Relaxed surfaces of Cu3AsSe3S (Cm)

Miller indices refer to the conventional cell with roughly a = 7.8 Å, b = 7.8 Å, c = 6.7 Å, beta = 125.3°. A slab's termination, or an adsorbate's site, needn't be the most stable one. Unless it was free, the lattice is the bulk crystal's, which may come from another functional.

A (20-1) slab (2 As, 6 Cu, 2 S and 6 Se atoms), relaxed in RPBE with the first 8 atoms held:
16
Lattice="6.8609 0 0 -2.2272 6.4893 0 0 0 20.1582" pbc="T T F"
Cu 3.382 0.161 9.114
S 3.418 2.458 9.093
Cu 5.579 3.238 9.114
Se -1.093 5.68 9.12
As 2.287 3.266 11.038
Se -0.077 2.455 11.097
Se 2.286 5.765 11.097
Cu -2.214 6.48 11.182
As -2.205 6.474 7.029
Se -0.133 2.43 7.097
Se 2.293 5.826 7.097
Cu 1.955 3.503 7.678
Cu 2.971 0.206 12.633
Cu 5.403 3.612 12.633
S -1.16 5.727 13.036
Se 3.388 2.48 13.083

A (20-1) slab (2 As, 6 Cu, 2 S and 6 Se atoms), relaxed in RPBE with the first 8 atoms held:
16
Lattice="6.8609 0 0 -2.2272 6.4893 0 0 0 20.1582" pbc="T T F"
Se 3.388 2.48 5.826
S -1.16 5.727 5.872
Cu 2.971 0.206 6.276
Cu 5.403 3.612 6.276
Cu -2.214 6.48 7.726
Se -0.077 2.455 7.811
Se 2.286 5.765 7.811
As 2.287 3.266 7.87
S 3.435 2.446 9.8
Se -1.182 5.743 9.816
Cu 3.378 0.136 9.877
Cu 5.602 3.25 9.877
Cu 1.973 3.49 11.219
As 6.853 0.005 11.928
Se -0.125 2.461 11.872
Se 2.265 5.809 11.872

A (20-1) slab with N added as an adsorbate (2 As, 6 Cu, 1 N, 2 S and 6 Se atoms), relaxed in RPBE with the first 8 atoms held:
17
Lattice="6.8609 0 0 -2.2272 6.4893 0 0 0 20.1582" pbc="T T F"
Se -0.133 2.43 5.847
Se 2.293 5.826 5.847
As -2.205 6.474 5.779
Cu 1.955 3.503 6.428
S 3.418 2.458 7.843
Cu 3.382 0.161 7.864
Cu 5.579 3.238 7.864
Se -1.093 5.68 7.87
As 2.188 3.329 9.752
Se 2.402 5.898 9.833
Se -0.123 2.231 9.857
Cu -2.035 6.254 10.057
Cu 5.309 3.499 11.212
Cu 3.449 0.452 11.546
N -1.276 5.334 11.549
Se 3.188 2.743 11.944
S -0.273 5.781 12.706

A (20-1) slab with N added as an adsorbate (2 As, 6 Cu, 1 N, 2 S and 6 Se atoms), relaxed in RPBE with the first 8 atoms held:
17
Lattice="6.8609 0 0 -2.2272 6.4893 0 0 0 20.1582" pbc="T T F"
Se 3.388 2.48 5.826
S -1.16 5.727 5.872
Cu 2.971 0.206 6.276
Cu 5.403 3.612 6.276
Cu -2.214 6.48 7.726
Se -0.077 2.455 7.811
Se 2.286 5.765 7.811
As 2.287 3.266 7.87
Se -1.177 5.739 9.918
S 3.914 2.104 10.01
Cu -0.823 3.279 9.993
Cu 1.265 6.204 9.993
N 3.316 2.531 11.344
Cu 1.937 3.516 12.011
As -2.115 6.409 12.145
Se -0.166 2.398 12.159
Se 2.312 5.868 12.159

A (20-1) slab with N added as an adsorbate (2 As, 6 Cu, 1 N, 2 S and 6 Se atoms), relaxed in RPBE with the first 8 atoms held:
17
Lattice="6.8609 0 0 -2.2272 6.4893 0 0 0 20.1582" pbc="T T F"
Se -0.133 2.43 5.847
Se 2.293 5.826 5.847
As -2.205 6.474 5.779
Cu 1.955 3.503 6.428
S 3.418 2.458 7.843
Cu 3.382 0.161 7.864
Cu 5.579 3.238 7.864
Se -1.093 5.68 7.87
Se -0.083 2.342 9.849
As 2.247 3.35 9.801
Se 2.32 5.933 9.889
Cu -2.161 6.387 9.943
Cu 5.289 3.342 11.319
Cu 3.337 0.387 11.66
Se 3.157 2.709 12.036
S -1.554 5.515 11.979
N -0.14 5.866 12.537

A (221) slab (4 As, 12 Cu, 4 S and 12 Se atoms), relaxed in RPBE with the first 16 atoms held:
32
Lattice="5.6253 0 0 0.0957 15.8207 0 0 0 20.2878" pbc="T T F"
Cu 0.037 3.964 9.055
Se 4.165 5.891 9.146
As 5.571 7.957 9.137
Se 4.27 13.841 9.107
Cu 0 0.012 9.247
Se 4.175 2.023 9.202
S 4.204 9.919 9.161
Cu 5.563 11.771 9.158
Cu 2.884 9.882 11.041
S 1.33 0.017 11.146
Cu 2.69 1.868 11.143
Se 1.396 3.938 11.092
Se 1.388 11.809 11.132
As 2.793 13.875 11.123
Cu 2.847 5.93 11.233
Se 1.397 7.941 11.188
Se 1.233 0.234 7.101
As 2.86 2.063 7.055
Se 1.275 7.922 7.121
S 1.428 3.84 7.233
Se 1.403 11.935 7.22
Cu 2.323 5.827 7.62
Cu 2.36 14.019 7.668
Cu 2.444 9.928 7.785
Cu 5.231 0.063 12.553
Cu 5.12 7.685 12.629
Cu 5.142 11.822 12.604
Se 4.146 2.07 13.137
S 4.178 5.724 13.108
Se 4.199 9.772 13.097
As 0.033 3.984 13.205
Se 4.093 13.908 13.156

A (221) slab (4 As, 12 Cu, 4 S and 12 Se atoms), relaxed in RPBE with the first 16 atoms held:
32
Lattice="5.6253 0 0 0.0957 15.8207 0 0 0 20.2878" pbc="T T F"
As 0.033 3.984 5.833
Se 4.146 2.07 5.9
S 4.178 5.724 5.93
Se 4.199 9.772 5.941
Se 4.093 13.908 5.882
Cu 5.12 7.685 6.409
Cu 5.142 11.822 6.434
Cu 5.231 0.063 6.485
Cu 2.847 5.93 7.805
S 1.33 0.017 7.892
Cu 2.69 1.868 7.894
Se 1.396 3.938 7.946
Se 1.397 7.941 7.85
Se 1.388 11.809 7.906
As 2.793 13.875 7.915
Cu 2.884 9.882 7.997
Se 4.146 1.977 9.84
Cu 0.067 0.063 9.855
Se 4.189 5.823 9.883
As 5.527 7.949 9.911
S 4.185 10.003 9.937
Cu 0.04 3.868 10.012
Se 4.325 13.851 9.971
Cu 5.687 11.796 10.059
Cu 2.425 9.926 11.286
Cu 2.333 5.792 11.393
Cu 2.435 14.017 11.402
S 1.436 3.808 11.826
Se 1.276 7.889 11.893
Se 1.263 0.21 11.994
As 2.883 2.047 12.018
Se 1.489 11.951 11.966

A (221) slab with N added as an adsorbate (4 As, 12 Cu, 1 N, 4 S and 12 Se atoms), relaxed in RPBE with the first 16 atoms held:
33
Lattice="5.6253 0 0 0.0957 15.8207 0 0 0 20.2878" pbc="T T F"
As 0.033 3.984 5.833
Se 4.146 2.07 5.9
S 4.178 5.724 5.93
Se 4.199 9.772 5.941
Se 4.093 13.908 5.882
Cu 5.12 7.685 6.409
Cu 5.142 11.822 6.434
Cu 5.231 0.063 6.485
Cu 2.847 5.93 7.805
S 1.33 0.017 7.892
Cu 2.69 1.868 7.894
Se 1.396 3.938 7.946
Se 1.397 7.941 7.85
Se 1.388 11.809 7.906
As 2.793 13.875 7.915
Cu 2.884 9.882 7.997
Se 4.142 1.943 9.839
Se 4.249 5.729 9.825
As 5.473 7.874 9.813
Cu 0.086 0.064 9.853
S 4.122 10.398 9.924
Cu 0.089 3.773 10.023
Cu 0.21 12.05 10.031
Se 4.217 13.934 9.967
Cu 2.424 5.761 11.347
N 3.543 10.359 11.349
Cu 2.323 13.928 11.425
S 1.483 3.798 11.825
Se 1.108 7.71 11.877
Cu 1.797 9.975 11.85
Se 1.242 0.214 12.003
As 2.892 2.003 12.028
Se 1.014 12.165 12.26

A (221) slab with N added as an adsorbate (4 As, 12 Cu, 1 N, 4 S and 12 Se atoms), relaxed in RPBE with the first 16 atoms held:
33
Lattice="5.6253 0 0 0.0957 15.8207 0 0 0 20.2878" pbc="T T F"
As 2.86 2.063 5.805
Se 1.233 0.234 5.851
Se 1.275 7.922 5.871
S 1.428 3.84 5.983
Se 1.403 11.935 5.97
Cu 2.323 5.827 6.37
Cu 2.36 14.019 6.418
Cu 2.444 9.928 6.535
Cu 0.037 3.964 7.805
Se 4.165 5.891 7.896
As 5.571 7.957 7.887
S 4.204 9.919 7.911
Cu 5.563 11.771 7.908
Se 4.27 13.841 7.857
Cu 0 0.012 7.997
Se 4.175 2.023 7.952
S 1.37 0.11 9.861
Se 1.349 3.932 9.878
Se 1.381 11.773 9.939
As 2.718 13.937 9.88
Cu 2.766 1.969 9.995
Cu 2.915 5.863 10.05
Se 1.595 7.954 10.013
Cu 3.158 9.925 10.019
Cu 5.27 0.026 11.249
Cu 5.077 11.951 11.313
Cu 5.52 7.246 11.455
N 4.278 10.264 11.529
Se 4.009 13.983 11.941
Se 4.173 1.988 11.99
As 0.089 3.869 12.048
S 4.18 5.584 11.979
Se 4.808 9.162 12.784

A (221) slab with N added as an adsorbate (4 As, 12 Cu, 1 N, 4 S and 12 Se atoms), relaxed in RPBE with the first 16 atoms held:
33
Lattice="5.6253 0 0 0.0957 15.8207 0 0 0 20.2878" pbc="T T F"
As 2.86 2.063 5.805
Se 1.233 0.234 5.851
Se 1.275 7.922 5.871
S 1.428 3.84 5.983
Se 1.403 11.935 5.97
Cu 2.323 5.827 6.37
Cu 2.36 14.019 6.418
Cu 2.444 9.928 6.535
Cu 0.037 3.964 7.805
Se 4.165 5.891 7.896
As 5.571 7.957 7.887
S 4.204 9.919 7.911
Cu 5.563 11.771 7.908
Se 4.27 13.841 7.857
Cu 0 0.012 7.997
Se 4.175 2.023 7.952
S 1.38 0.152 9.84
Se 1.338 3.936 9.865
As 2.74 13.964 9.868
Cu 2.79 2 10.015
Cu 2.881 5.828 10.015
Se 1.417 7.845 9.984
Cu 3.114 9.676 9.967
Se 1.487 11.749 9.966
Cu 5.298 0.083 11.239
Cu 5.036 7.627 11.325
Cu 5.421 12.422 11.426
N 4.24 9.312 11.475
S 4.158 5.685 11.934
Se 4.211 2.065 11.999
As 0.083 3.991 12.028
Se 3.957 14.152 11.998
Se 4.787 10.444 12.699

A (221) slab (4 As, 12 Cu, 4 S and 12 Se atoms), relaxed in RPBE with the first 16 atoms held:
32
Lattice="5.6253 0 0 0.0957 15.8207 0 0 0 20.2878" pbc="T T F"
As 2.86 2.063 5.805
Se 1.233 0.234 5.851
Se 1.275 7.922 5.871
S 1.428 3.84 5.983
Se 1.403 11.935 5.97
Cu 2.323 5.827 6.37
Cu 2.36 14.019 6.418
Cu 2.444 9.928 6.535
Cu 0.037 3.964 7.805
Se 4.165 5.891 7.896
As 5.571 7.957 7.887
S 4.204 9.919 7.911
Cu 5.563 11.771 7.908
Se 4.27 13.841 7.857
Cu 0 0.012 7.997
Se 4.175 2.023 7.952
S 1.392 0.096 9.857
Se 1.35 3.946 9.864
As 2.743 13.902 9.888
Cu 2.766 1.967 9.994
Cu 2.861 5.856 9.991
Se 1.486 7.915 9.969
Cu 3.03 9.851 9.973
Se 1.365 11.726 9.956
Cu 5.268 0.106 11.238
Cu 5.221 7.689 11.406
Cu 5.116 11.839 11.388
S 4.2 5.749 11.863
Se 4.102 13.962 11.877
Se 4.189 2.084 11.972
As 0.056 4.021 12.012
Se 4.305 9.757 11.994

A (10-1) slab (3 As, 9 Cu, 3 S and 9 Se atoms), relaxed in RPBE with the first 8 atoms held:
24
Lattice="6.8679 0 0 0 7.9738 0 0 0 21.4793" pbc="T T F"
As 6.754 3.987 10.296
Cu 0.013 0 10.383
Cu 3.285 1.89 10.394
Cu 3.285 6.084 10.394
S 2.208 0 11.131
Se 2.256 3.987 11.13
Se 5.603 1.954 11.183
Se 5.603 6.02 11.183
As 4.477 0 6.876
S 6.816 3.987 6.947
Cu 0.986 2.083 7.36
Cu 4.657 3.987 7.419
Cu 0.986 5.891 7.36
Se 6.752 0 7.902
Se 3.339 1.981 7.909
Se 3.339 5.993 7.909
As 2.171 0 13.51
Cu 2.365 3.987 13.637
Cu 5.557 2.085 13.66
Cu 5.557 5.889 13.66
S 4.529 3.987 14.2
Se 4.463 0 14.347
Se 1.06 1.99 14.376
Se 1.06 5.984 14.376

A (10-1) slab (3 As, 9 Cu, 3 S and 9 Se atoms), relaxed in RPBE with the first 12 atoms held:
24
Lattice="6.8679 0 0 0 7.9738 0 0 0 21.4793" pbc="T T F"
Se 4.463 0 5.882
Se 1.06 1.99 5.853
Se 1.06 5.984 5.853
S 4.529 3.987 6.03
Cu 5.557 2.085 6.569
Cu 2.365 3.987 6.593
Cu 5.557 5.889 6.569
As 2.171 0 6.72
Se 5.603 1.954 9.046
Se 5.603 6.02 9.046
S 2.208 0 9.098
Se 2.256 3.987 9.099
Cu 6.864 0 9.826
Cu 3.299 1.9 9.878
Cu 3.299 6.073 9.878
As 6.769 3.987 10.009
Se 6.756 0 12.32
Se 3.345 1.979 12.346
Se 3.345 5.995 12.346
Cu 4.663 3.987 12.827
Cu 0.986 2.079 12.879
Cu 0.986 5.894 12.879
S 6.825 3.987 13.294
As 4.496 0 13.37

A (10-1) slab with N added as an adsorbate (3 As, 9 Cu, 1 N, 3 S and 9 Se atoms), relaxed in RPBE with the first 12 atoms held:
25
Lattice="6.8679 0 0 0 7.9738 0 0 0 21.4793" pbc="T T F"
As 4.477 0 5.626
S 6.816 3.987 5.697
Cu 0.986 2.083 6.11
Cu 0.986 5.891 6.11
Cu 4.657 3.987 6.169
Se 6.752 0 6.652
Se 3.339 1.981 6.659
Se 3.339 5.993 6.659
As 6.754 3.987 9.046
Cu 0.013 0 9.133
Cu 3.285 1.89 9.144
Cu 3.285 6.084 9.144
Se 5.6 1.969 9.949
Se 2.204 3.965 9.937
S 2.219 7.964 9.896
Se 5.621 5.987 10.03
Cu 5.644 1.747 12.33
Cu 1.981 3.866 12.345
As 2.206 7.932 12.277
Cu 5.733 6.109 12.464
S 4.138 3.392 13.105
Se 4.394 0.001 13.343
Se 1.025 1.839 13.323
N 5.038 4.604 13.311
Se 1.211 6.004 13.299

A (10-1) slab with N added as an adsorbate (3 As, 9 Cu, 1 N, 3 S and 9 Se atoms), relaxed in RPBE with the first 12 atoms held:
25
Lattice="6.8679 0 0 0 7.9738 0 0 0 21.4793" pbc="T T F"
Se 4.463 0 5.882
Se 1.06 1.99 5.853
Se 1.06 5.984 5.853
S 4.529 3.987 6.03
Cu 5.557 2.085 6.569
Cu 2.365 3.987 6.593
Cu 5.557 5.889 6.569
As 2.171 0 6.72
Se 5.603 1.954 9.046
Se 5.603 6.02 9.046
S 2.208 0 9.098
Se 2.256 3.987 9.099
Cu 3.284 1.902 9.836
Cu 3.298 6.075 9.834
Cu 0.002 7.973 9.775
As 6.761 3.972 9.998
Se 6.75 0.052 12.306
Se 3.361 1.957 12.336
Se 3.414 6.07 12.348
Cu 4.51 3.993 12.933
Cu 1.053 2.009 13.003
Cu 1.185 6.26 13.277
As 4.533 0.033 13.45
S 6.543 3.592 13.84
N 0.411 4.921 14.262

A (10-1) slab (3 As, 9 Cu, 3 S and 9 Se atoms), relaxed in RPBE with the first 12 atoms held:
24
Lattice="6.8679 0 0 0 7.9738 0 0 0 21.4793" pbc="T T F"
As 4.477 0 5.626
S 6.816 3.987 5.697
Cu 0.986 2.083 6.11
Cu 0.986 5.891 6.11
Cu 4.657 3.987 6.169
Se 6.752 0 6.652
Se 3.339 1.981 6.659
Se 3.339 5.993 6.659
As 6.754 3.987 9.046
Cu 0.013 0 9.133
Cu 3.285 1.89 9.144
Cu 3.285 6.084 9.144
S 2.208 0 9.9
Se 5.62 1.992 9.984
Se 2.18 3.987 9.962
Se 5.62 5.982 9.984
As 2.169 0 12.28
Cu 5.552 2.089 12.453
Cu 2.353 3.987 12.463
Cu 5.552 5.885 12.453
S 4.522 3.987 13.001
Se 4.463 0 13.118
Se 1.06 1.976 13.18
Se 1.06 5.998 13.18

A (20-1) slab with O added as an adsorbate (2 As, 6 Cu, 1 O, 2 S and 6 Se atoms), relaxed in r2SCAN with the first 8 atoms held:
17
Lattice="6.7 0 0 -2.1721 6.3382 0 0 0 20.0054" pbc="T T F"
Se 3.299 2.43 5.818
S -1.154 5.611 5.822
Cu 2.88 0.205 6.288
Cu 5.268 3.548 6.288
Cu -2.158 6.328 7.68
Se -0.069 2.399 7.759
As 2.233 3.191 7.816
Se 2.236 5.626 7.759
S 3.334 2.405 9.699
Se -1.13 5.594 9.657
Cu 3.3 0.127 9.823
Cu 5.477 3.175 9.823
Cu 1.89 3.436 11.081
As 6.633 0.048 11.715
Se -0.151 2.494 11.811
Se 2.119 5.673 11.811
O -1.346 5.748 12.909

A (20-1) slab with O added as an adsorbate (2 As, 6 Cu, 1 O, 2 S and 6 Se atoms), relaxed in r2SCAN with the first 8 atoms held:
17
Lattice="6.7 0 0 -2.1721 6.3382 0 0 0 20.0054" pbc="T T F"
Se 3.299 2.43 5.818
S -1.154 5.611 5.822
Cu 2.88 0.205 6.288
Cu 5.268 3.548 6.288
Cu -2.158 6.328 7.68
Se -0.069 2.399 7.759
As 2.233 3.191 7.816
Se 2.236 5.626 7.759
S 3.286 2.409 9.717
Se -1.13 5.58 9.698
Cu 3.319 0.108 9.761
Cu 5.475 3.138 9.761
Cu 1.622 3.275 10.98
Se -0.338 2.274 11.798
Se 1.758 5.473 11.811
As 0.445 0.015 11.94
O 3.544 5.374 12.305

A (20-1) slab with OH added as an adsorbate (2 As, 6 Cu, 1 H, 1 O, 2 S and 6 Se atoms), relaxed in r2SCAN with the first 8 atoms held:
18
Lattice="6.7 0 0 -2.1721 6.3382 0 0 0 20.0054" pbc="T T F"
Se 3.299 2.43 5.818
S -1.154 5.611 5.822
Cu 2.88 0.205 6.288
Cu 5.268 3.548 6.288
Cu -2.158 6.328 7.68
Se -0.069 2.399 7.759
As 2.233 3.191 7.816
Se 2.236 5.626 7.759
S 3.339 2.401 9.689
Se -1.077 5.555 9.668
Cu 3.359 0.118 9.779
Cu 5.505 3.121 9.779
Cu 1.919 3.415 11.092
As 6.56 0.099 11.484
Se -0.11 2.458 11.82
Se 2.166 5.645 11.82
O -1.348 5.748 12.813
H -1.729 6.018 13.66

A (20-1) slab with OH added as an adsorbate (2 As, 6 Cu, 1 H, 1 O, 2 S and 6 Se atoms), relaxed in r2SCAN with the first 8 atoms held:
18
Lattice="6.7 0 0 -2.1721 6.3382 0 0 0 20.0054" pbc="T T F"
Se -0.147 2.387 5.833
Se 2.222 5.703 5.833
As -2.147 6.32 5.752
Cu 1.888 3.437 6.432
Cu 3.301 0.161 7.816
S 3.332 2.406 7.802
Cu 5.446 3.163 7.816
Se -1.065 5.547 7.811
Se -0.081 2.283 9.745
As 2.212 3.198 9.705
Se 2.318 5.668 9.774
Cu -2.022 6.223 9.89
Cu 2.919 0.244 11.191
Cu 5.246 3.407 11.199
S -1.01 5.452 11.748
Se 3.19 2.48 11.754
H 3.895 6.299 12.635
O -1.93 6.109 13.002

A (20-1) slab (2 As, 6 Cu, 2 S and 6 Se atoms), relaxed in HSE06+D4 with the first 8 atoms held:
16
Lattice="6.7 0 0 -2.1721 6.3382 0 0 0 20.0054" pbc="T T F"
Se 3.299 2.43 5.818
S -1.154 5.611 5.822
Cu 2.88 0.205 6.288
Cu 5.268 3.548 6.288
Cu -2.158 6.328 7.68
Se -0.069 2.399 7.759
As 2.233 3.191 7.816
Se 2.236 5.626 7.759
S 3.292 2.435 9.627
Cu 3.239 0.13 9.719
Cu 5.456 3.232 9.719
Se -1.203 5.646 9.716
Cu 1.845 3.468 11.036
As 6.621 0.056 11.74
Se -0.211 2.44 11.706
Se 2.152 5.747 11.706

A (20-1) slab with O added as an adsorbate (2 As, 6 Cu, 1 O, 2 S and 6 Se atoms), relaxed in HSE06+D4 with the first 8 atoms held:
17
Lattice="6.7 0 0 -2.1721 6.3382 0 0 0 20.0054" pbc="T T F"
Se 3.299 2.43 5.818
S -1.154 5.611 5.822
Cu 2.88 0.205 6.288
Cu 5.268 3.548 6.288
Cu -2.158 6.328 7.68
Se -0.069 2.399 7.759
As 2.233 3.191 7.816
Se 2.236 5.626 7.759
S 3.28 2.443 9.629
Se -1.163 5.618 9.645
Cu 3.266 0.129 9.768
Cu 5.465 3.207 9.768
Cu 1.836 3.475 11.066
As 6.576 0.089 11.639
Se -0.219 2.483 11.773
Se 2.108 5.74 11.773
O -1.376 5.77 12.801

A (20-1) slab with OH added as an adsorbate (2 As, 6 Cu, 1 H, 1 O, 2 S and 6 Se atoms), relaxed in HSE06+D4 with the first 8 atoms held:
18
Lattice="6.7 0 0 -2.1721 6.3382 0 0 0 20.0054" pbc="T T F"
Se 3.299 2.43 5.818
S -1.154 5.611 5.822
Cu 2.88 0.205 6.288
Cu 5.268 3.548 6.288
Cu -2.158 6.328 7.68
Se -0.069 2.399 7.759
As 2.233 3.191 7.816
Se 2.236 5.626 7.759
S 3.292 2.436 9.623
Cu 3.339 0.127 9.746
Se -1.101 5.572 9.669
Cu 5.492 3.14 9.751
Cu 1.875 3.443 11.069
As 6.546 0.113 11.453
Se -0.161 2.428 11.809
Se 2.181 5.7 11.797
O -1.37 5.767 12.774
H -1.724 6.061 13.62

A (20-1) slab with H added as an adsorbate (2 As, 6 Cu, 1 H, 2 S and 6 Se atoms), relaxed in RPBE with the first 8 atoms held:
17
Lattice="6.8609 0 0 -2.2272 6.4893 0 0 0 20.1582" pbc="T T F"
Se -0.133 2.43 5.847
Se 2.293 5.826 5.847
As -2.205 6.474 5.779
Cu 1.955 3.503 6.428
S 3.418 2.458 7.843
Cu 3.382 0.161 7.864
Cu 5.579 3.238 7.864
Se -1.093 5.68 7.87
Se -0.081 2.357 9.845
As 2.272 3.276 9.805
Se 2.378 5.801 9.845
Cu -2.133 6.422 9.999
Cu 3.108 0.271 11.378
Cu 5.386 3.462 11.378
Se 3.289 2.55 11.907
S -0.962 5.586 11.861
H -1.718 6.126 12.85

A (20-1) slab with H added as an adsorbate (2 As, 6 Cu, 1 H, 2 S and 6 Se atoms), relaxed in RPBE with the first 8 atoms held:
17
Lattice="6.8609 0 0 -2.2272 6.4893 0 0 0 20.1582" pbc="T T F"
Se 3.388 2.48 5.826
S -1.16 5.727 5.872
Cu 2.971 0.206 6.276
Cu 5.403 3.612 6.276
Cu -2.214 6.48 7.726
Se -0.077 2.455 7.811
Se 2.286 5.765 7.811
As 2.287 3.266 7.87
Se -1.034 5.638 9.815
Cu -0.897 3.164 10.04
Cu 1.349 6.311 10.04
S 3.914 2.104 10.617
Cu 2.199 3.329 11.433
H 4.327 1.809 11.876
Se 0.187 2.262 12.048
Se 2.555 5.578 12.048
As -1.908 6.261 12.013

A (20-1) slab with OH added as an adsorbate (2 As, 6 Cu, 1 H, 1 O, 2 S and 6 Se atoms), relaxed in RPBE with the first 8 atoms held:
18
Lattice="6.8609 0 0 -2.2272 6.4893 0 0 0 20.1582" pbc="T T F"
Se 3.388 2.48 5.826
S -1.16 5.727 5.872
Cu 2.971 0.206 6.276
Cu 5.403 3.612 6.276
Cu -2.214 6.48 7.726
Se -0.077 2.455 7.811
Se 2.286 5.765 7.811
As 2.287 3.266 7.87
S 3.446 2.438 9.79
Se -1.123 5.699 9.783
Cu 3.441 0.101 9.891
Cu 5.654 3.198 9.898
Cu 2.018 3.482 11.223
As 6.704 0.115 11.68
Se -0.064 2.53 11.957
Se 2.211 5.751 11.967
O -1.486 6.076 13.167
H -1.745 5.158 13.377

A (20-1) slab with OH added as an adsorbate (2 As, 6 Cu, 1 H, 1 O, 2 S and 6 Se atoms), relaxed in RPBE with the first 8 atoms held:
18
Lattice="6.8609 0 0 -2.2272 6.4893 0 0 0 20.1582" pbc="T T F"
Se -0.133 2.43 5.847
Se 2.293 5.826 5.847
As -2.205 6.474 5.779
Cu 1.955 3.503 6.428
S 3.418 2.458 7.843
Cu 3.382 0.161 7.864
Cu 5.579 3.238 7.864
Se -1.093 5.68 7.87
As 2.283 3.273 9.814
Se 2.376 5.805 9.848
Se -0.085 2.369 9.862
Cu -2.109 6.405 9.996
Cu 3.095 0.256 11.38
Cu 5.392 3.537 11.367
Se 3.312 2.552 11.908
S -0.99 5.638 11.86
H -0.086 0.534 12.947
O -1.856 6.211 13.235

A (221) slab with H added as an adsorbate (4 As, 12 Cu, 1 H, 4 S and 12 Se atoms), relaxed in RPBE with the first 16 atoms held:
33
Lattice="5.6253 0 0 0.0957 15.8207 0 0 0 20.2878" pbc="T T F"
As 0.033 3.984 5.833
Se 4.146 2.07 5.9
S 4.178 5.724 5.93
Se 4.199 9.772 5.941
Se 4.093 13.908 5.882
Cu 5.12 7.685 6.409
Cu 5.142 11.822 6.434
Cu 5.231 0.063 6.485
Cu 2.847 5.93 7.805
S 1.33 0.017 7.892
Cu 2.69 1.868 7.894
Se 1.396 3.938 7.946
Se 1.397 7.941 7.85
Se 1.388 11.809 7.906
As 2.793 13.875 7.915
Cu 2.884 9.882 7.997
Cu 0.088 0.086 9.871
Se 4.128 1.982 9.852
Se 4.164 5.831 9.891
As 5.53 7.928 9.925
S 4.233 9.947 9.922
Se 4.298 13.881 9.949
Cu 5.647 3.872 10.009
Cu 5.626 11.801 9.97
Cu 2.509 9.734 11.294
Cu 2.324 5.818 11.408
Cu 2.465 14.167 11.416
S 1.414 3.835 11.831
Se 1.605 11.924 11.85
As 2.851 2.074 12.033
Se 1.201 7.872 11.975
Se 1.202 0.254 12.057
H 0.668 11.807 13.001

A (221) slab with H added as an adsorbate (4 As, 12 Cu, 1 H, 4 S and 12 Se atoms), relaxed in RPBE with the first 16 atoms held:
33
Lattice="5.6253 0 0 0.0957 15.8207 0 0 0 20.2878" pbc="T T F"
As 2.86 2.063 5.805
Se 1.233 0.234 5.851
Se 1.275 7.922 5.871
S 1.428 3.84 5.983
Se 1.403 11.935 5.97
Cu 2.323 5.827 6.37
Cu 2.36 14.019 6.418
Cu 2.444 9.928 6.535
Cu 0.037 3.964 7.805
Se 4.165 5.891 7.896
As 5.571 7.957 7.887
S 4.204 9.919 7.911
Cu 5.563 11.771 7.908
Se 4.27 13.841 7.857
Cu 0 0.012 7.997
Se 4.175 2.023 7.952
S 1.368 0.095 9.864
Se 1.329 3.958 9.873
Cu 3.003 9.846 9.909
Se 1.41 11.749 9.936
As 2.741 13.916 9.902
Cu 2.738 1.978 9.99
Cu 2.872 5.857 10.007
Se 1.442 7.911 9.952
Cu 5.259 0.069 11.256
Cu 5.204 7.543 11.376
Cu 5.208 12.022 11.383
S 4.114 5.707 11.942
Se 4.417 9.791 11.936
Se 4.17 2.058 11.964
As 5.642 4.004 12.023
Se 4.018 13.992 11.952
H 3.312 9.842 12.934

A (221) slab with OH added as an adsorbate (4 As, 12 Cu, 1 H, 1 O, 4 S and 12 Se atoms), relaxed in RPBE with the first 16 atoms held:
34
Lattice="5.6253 0 0 0.0957 15.8207 0 0 0 20.2878" pbc="T T F"
As 2.86 2.063 5.805
Se 1.233 0.234 5.851
Se 1.275 7.922 5.871
S 1.428 3.84 5.983
Se 1.403 11.935 5.97
Cu 2.323 5.827 6.37
Cu 2.36 14.019 6.418
Cu 2.444 9.928 6.535
Cu 0.037 3.964 7.805
Se 4.165 5.891 7.896
As 5.571 7.957 7.887
S 4.204 9.919 7.911
Cu 5.563 11.771 7.908
Se 4.27 13.841 7.857
Cu 0 0.012 7.997
Se 4.175 2.023 7.952
S 1.415 0.07 9.85
Se 1.439 3.916 9.833
As 2.741 13.88 9.884
Cu 2.849 1.901 10.047
Cu 2.909 5.923 10.023
Se 1.467 7.937 9.957
Cu 3.028 9.863 9.968
Se 1.35 11.723 9.961
Cu 5.288 0.028 11.225
Cu 5.201 7.719 11.402
Cu 5.101 11.82 11.388
As 5.527 3.966 11.752
Se 4.076 13.94 11.893
S 4.188 5.812 11.956
Se 4.241 9.762 12.024
Se 4.219 1.962 12.082
H 1.757 4.484 13.048
O 0.938 3.98 13.23

A (221) slab with OH added as an adsorbate (4 As, 12 Cu, 1 H, 1 O, 4 S and 12 Se atoms), relaxed in RPBE with the first 16 atoms held:
34
Lattice="5.6253 0 0 0.0957 15.8207 0 0 0 20.2878" pbc="T T F"
As 0.033 3.984 5.833
Se 4.146 2.07 5.9
S 4.178 5.724 5.93
Se 4.199 9.772 5.941
Se 4.093 13.908 5.882
Cu 5.12 7.685 6.409
Cu 5.142 11.822 6.434
Cu 5.231 0.063 6.485
Cu 2.847 5.93 7.805
S 1.33 0.017 7.892
Cu 2.69 1.868 7.894
Se 1.396 3.938 7.946
Se 1.397 7.941 7.85
Se 1.388 11.809 7.906
As 2.793 13.875 7.915
Cu 2.884 9.882 7.997
Se 4.227 2.017 9.803
Cu 0.11 -0.001 9.89
Se 4.208 5.856 9.879
As 5.526 7.971 9.918
S 4.177 9.994 9.941
Se 4.317 13.827 9.953
Cu 0.116 3.939 10.063
Cu 5.696 11.778 10.064
Cu 2.414 9.938 11.288
Cu 2.362 5.868 11.387
Cu 2.428 13.95 11.398
As 2.707 2.07 11.753
Se 1.235 7.917 11.926
S 1.433 3.927 11.957
Se 1.418 11.929 12.024
Se 1.259 0.106 12.076
H 4.531 1.654 13.131
O 3.739 2.223 13.226

A (10-1) slab with H added as an adsorbate (3 As, 9 Cu, 1 H, 3 S and 9 Se atoms), relaxed in RPBE with the first 12 atoms held:
25
Lattice="6.8679 0 0 0 7.9738 0 0 0 21.4793" pbc="T T F"
As 4.477 0 5.626
S 6.816 3.987 5.697
Cu 0.986 2.083 6.11
Cu 0.986 5.891 6.11
Cu 4.657 3.987 6.169
Se 6.752 0 6.652
Se 3.339 1.981 6.659
Se 3.339 5.993 6.659
As 6.754 3.987 9.046
Cu 0.013 0 9.133
Cu 3.285 1.89 9.144
Cu 3.285 6.084 9.144
S 2.205 0 9.895
Se 2.174 3.987 9.938
Se 5.624 1.98 9.984
Se 5.624 5.994 9.984
As 2.185 0 12.29
Cu 2.228 3.987 12.431
Cu 5.651 1.992 12.466
Cu 5.651 5.982 12.466
S 4.53 3.987 12.98
Se 4.462 0 13.152
Se 1.079 1.972 13.223
Se 1.079 6.002 13.223
H 4.45 3.987 14.334
